Relaxed surfaces of Cs2TeO4 (Pnma)

Miller indices refer to the conventional cell with roughly a = 8.6 Å, b = 6.7 Å, c = 11.7 Å. A slab's termination, or an adsorbate's site, needn't be the most stable one. Unless it was free, the lattice is the bulk crystal's, which may come from another functional.

A (010) slab (16 Cs, 32 O and 8 Te atoms), relaxed in r2SCAN:
56
Lattice="8.5537 0 0 0 11.719 0 0 0 29.3643" pbc="T T F"
O 5.514 7.587 8.562
O 1.237 9.991 8.562
O 8.202 6.477 9.471
Cs 2.493 7.237 9.474
Cs 6.77 10.342 9.474
O 3.926 11.102 9.471
Cs 4.123 2.495 9.756
Cs 8.399 3.365 9.756
Te 6.418 6.632 9.813
Te 2.141 10.946 9.813
O 1.451 0.913 9.99
O 5.728 4.946 9.99
O 6.584 1.664 11.267
O 2.307 4.195 11.267
O 6.18 7.511 11.402
O 1.904 10.067 11.402
Te 6.115 0.895 12.852
Te 1.838 4.965 12.852
O 2.534 6.653 12.906
O 6.811 10.926 12.906
O 4.302 0.875 12.996
O 0.025 4.985 12.996
Cs 8.501 8.376 13.128
Cs 4.224 9.203 13.128
Cs 1.402 0.951 13.151
Cs 5.679 4.909 13.151
O 6.834 1.839 14.239
O 2.558 4.02 14.239
O 5.996 7.699 15.126
O 1.719 9.88 15.126
Cs 4.33 2.516 16.236
Cs 0.053 3.343 16.236
Cs 2.875 6.81 16.214
Cs 7.151 10.768 16.214
O 8.529 6.734 16.369
O 4.252 10.844 16.369
O 1.743 0.793 16.458
O 6.02 5.066 16.458
Te 6.716 6.754 16.512
Te 2.439 10.824 16.512
O 6.65 1.651 17.962
O 2.373 4.208 17.962
O 6.247 7.524 18.097
O 1.97 10.055 18.097
O 2.825 6.773 19.374
O 7.102 10.806 19.374
Te 6.413 0.773 19.552
Te 2.136 5.087 19.552
Cs 0.154 8.354 19.608
Cs 4.431 9.224 19.608
O 4.628 0.617 19.893
Cs 1.784 1.377 19.891
Cs 6.06 4.482 19.891
O 0.351 5.242 19.893
O 7.316 1.728 20.802
O 3.039 4.132 20.802

A (001) slab (8 Cs, 16 O and 4 Te atoms), relaxed in r2SCAN with the first 12 atoms held:
28
Lattice="6.673 0 0 0 8.5537 0 0 0 27.2094" pbc="T T F"
O 1.668 4.342 11.535
Cs 1.668 1.44 11.649
Te 1.668 6.16 11.602
O 0.181 6.759 12.473
O 3.156 6.759 12.473
Cs 5.005 4.301 13.16
Cs 5.005 0.024 14.049
O 0.181 2.482 14.737
O 3.156 2.482 14.737
Te 1.668 1.883 15.607
Cs 1.668 5.717 15.56
O 1.668 0.065 15.675
Cs 1.668 4.099 8.367
O 3.494 1.867 8.958
O 6.516 1.867 8.958
Te 5.005 2.5 9.749
O 5.005 4.33 9.724
Cs 5.005 7.325 9.842
O 1.668 6.824 9.904
O 5.005 1.823 11.453
O 5.005 6.1 15.756
O 1.668 2.547 17.306
Cs 5.005 3.048 17.368
O 5.005 0.054 17.486
Te 5.005 6.777 17.461
O 3.494 6.143 18.251
O 6.516 6.143 18.251
Cs 1.668 8.376 18.842

A (013) slab (32 Cs, 64 O and 16 Te atoms), relaxed in r2SCAN with the first 48 atoms held:
112
Lattice="8.5537 0 0 0 23.197 0 0 0 29.4725" pbc="T T F"
Cs 8.53 2.614 12.667
Cs 4.301 14.213 12.667
O 4.342 10.512 12.95
O 8.489 22.111 12.95
O 6.072 0.671 13.008
Te 6.16 10.547 13.008
Cs 1.44 10.57 13.048
O 6.759 12.27 13.008
Te 6.671 22.145 13.008
Cs 2.837 22.169 13.048
O 1.795 5.007 13.093
Te 2.394 6.73 13.093
Cs 7.114 6.707 13.053
O 2.482 16.605 13.093
Te 1.883 18.329 13.093
Cs 5.717 18.305 13.053
O 4.212 6.764 13.152
O 0.065 18.363 13.152
Cs 4.253 3.064 13.435
Cs 0.024 14.662 13.435
O 1.665 7.577 14.54
O 6.759 9.703 14.511
O 2.612 19.176 14.54
O 6.072 21.301 14.511
O 6.889 3.941 14.932
O 5.942 15.539 14.932
O 1.795 1.815 14.962
O 2.482 13.414 14.962
Cs 4.301 8.454 16.038
Cs 8.53 20.052 16.038
O 4.342 4.753 16.321
O 8.489 16.352 16.321
Cs 7.114 0.948 16.424
Cs 1.44 4.811 16.42
Te 6.16 4.788 16.379
O 6.759 6.511 16.379
Cs 5.717 12.546 16.424
Cs 2.837 16.41 16.42
Te 6.671 16.386 16.379
O 6.072 18.109 16.379
Te 2.394 0.971 16.464
O 4.212 1.005 16.523
O 2.482 10.846 16.465
O 0.065 12.604 16.523
Te 1.883 12.57 16.464
O 1.795 22.445 16.465
Cs 0.024 8.903 16.806
Cs 4.253 20.502 16.806
O 2.587 1.629 8.304
O 1.69 13.227 8.304
O 5.626 3.978 8.425
O 7.204 15.577 8.425
Cs 2.648 4.446 9.348
O 8.351 5.144 9.292
Cs 1.629 16.044 9.348
O 4.48 16.743 9.292
Cs 8.477 8.312 9.447
Cs 4.353 19.911 9.447
Te 6.569 4.949 9.635
Te 6.261 16.547 9.635
Te 1.919 0.731 9.728
Cs 5.717 1.193 9.674
Te 2.358 12.33 9.728
Cs 7.113 12.791 9.674
O 0.1 0.591 9.782
O 5.894 6.642 9.778
O 1.638 10.649 9.834
O 4.177 12.189 9.782
O 6.937 18.241 9.778
O 2.639 22.247 9.834
Cs 4.182 8.919 10.206
Cs 0.095 20.517 10.206
O 2.519 1.643 11.206
O 6.346 4.097 11.241
O 1.758 13.242 11.206
O 6.485 15.695 11.241
O 6.862 9.694 11.548
O 5.969 21.292 11.548
O 1.798 7.589 11.591
O 2.479 19.187 11.591
O 1.692 1.824 17.925
O 6.756 3.929 17.881
O 2.585 13.423 17.925
O 6.075 15.527 17.881
O 2.208 7.421 18.231
O 2.069 19.02 18.231
O 6.035 9.874 18.266
O 6.796 21.473 18.266
Cs 4.371 2.599 19.266
Cs 8.459 14.197 19.266
O 6.916 0.869 19.638
O 5.915 12.468 19.638
O 2.66 4.876 19.694
Te 6.634 10.786 19.744
O 8.454 10.927 19.69
O 1.617 16.474 19.694
Te 6.196 22.385 19.744
O 4.377 22.526 19.69
Te 1.985 6.569 19.837
Cs 2.837 10.325 19.798
Te 2.292 18.168 19.837
Cs 1.44 21.923 19.798
Cs 0.077 3.205 20.026
Cs 4.2 14.804 20.026
Cs 5.906 7.072 20.124
Cs 6.925 18.67 20.124
O 0.203 6.373 20.18
O 4.074 17.972 20.18
O 2.927 7.539 21.047
O 1.349 19.138 21.047
O 5.967 9.889 21.169
O 6.863 21.487 21.169

A (100) slab (16 Cs, 32 O and 8 Te atoms), relaxed in r2SCAN with the first 28 atoms held:
56
Lattice="6.673 0 0 0 11.719 0 0 0 33.535" pbc="T T F"
Cs 1.668 3.375 12.467
O 1.668 6.719 12.555
Cs 1.668 10.745 13.931
O 5.005 10.97 14.155
O 3.517 1.798 14.286
O 6.492 1.798 14.286
Te 1.668 6.787 14.374
Te 5.005 0.927 14.885
O 0.181 7.657 14.972
O 3.156 7.657 14.972
O 1.668 5.11 15.103
Cs 5.005 4.886 15.328
O 5.005 0.86 16.703
Cs 1.668 2.485 16.744
Cs 5.005 9.234 16.791
O 1.668 10.859 16.832
Cs 1.668 6.833 18.207
O 5.005 6.609 18.432
O 3.517 4.062 18.563
O 6.492 4.062 18.563
Te 1.668 10.791 18.65
Te 5.005 4.932 19.161
O 0.181 9.921 19.249
O 3.156 9.921 19.249
O 1.668 0.749 19.38
Cs 5.005 0.974 19.604
O 5.005 5 20.98
Cs 5.005 8.344 21.068
Cs 1.668 2.454 8.272
O 1.668 11.142 8.348
Cs 1.668 7.062 9.746
O 3.521 3.889 9.91
O 6.488 3.889 9.91
O 5.005 6.486 9.918
Te 1.668 10.881 10.144
Te 5.005 4.768 10.518
O 0.196 9.994 10.752
O 3.141 9.994 10.752
O 1.668 0.827 10.918
Cs 5.005 0.836 11.185
O 5.005 4.73 12.341
Cs 5.005 8.304 12.404
Cs 1.668 3.415 21.131
O 1.668 6.989 21.194
Cs 1.668 10.883 22.35
O 5.005 10.892 22.617
O 3.532 1.725 22.783
O 6.477 1.725 22.783
Te 1.668 6.951 23.016
Te 5.005 0.838 23.391
O 1.668 5.233 23.617
O 0.185 7.83 23.625
O 3.152 7.83 23.625
Cs 5.005 4.657 23.789
O 5.005 0.577 25.187
Cs 5.005 9.265 25.262
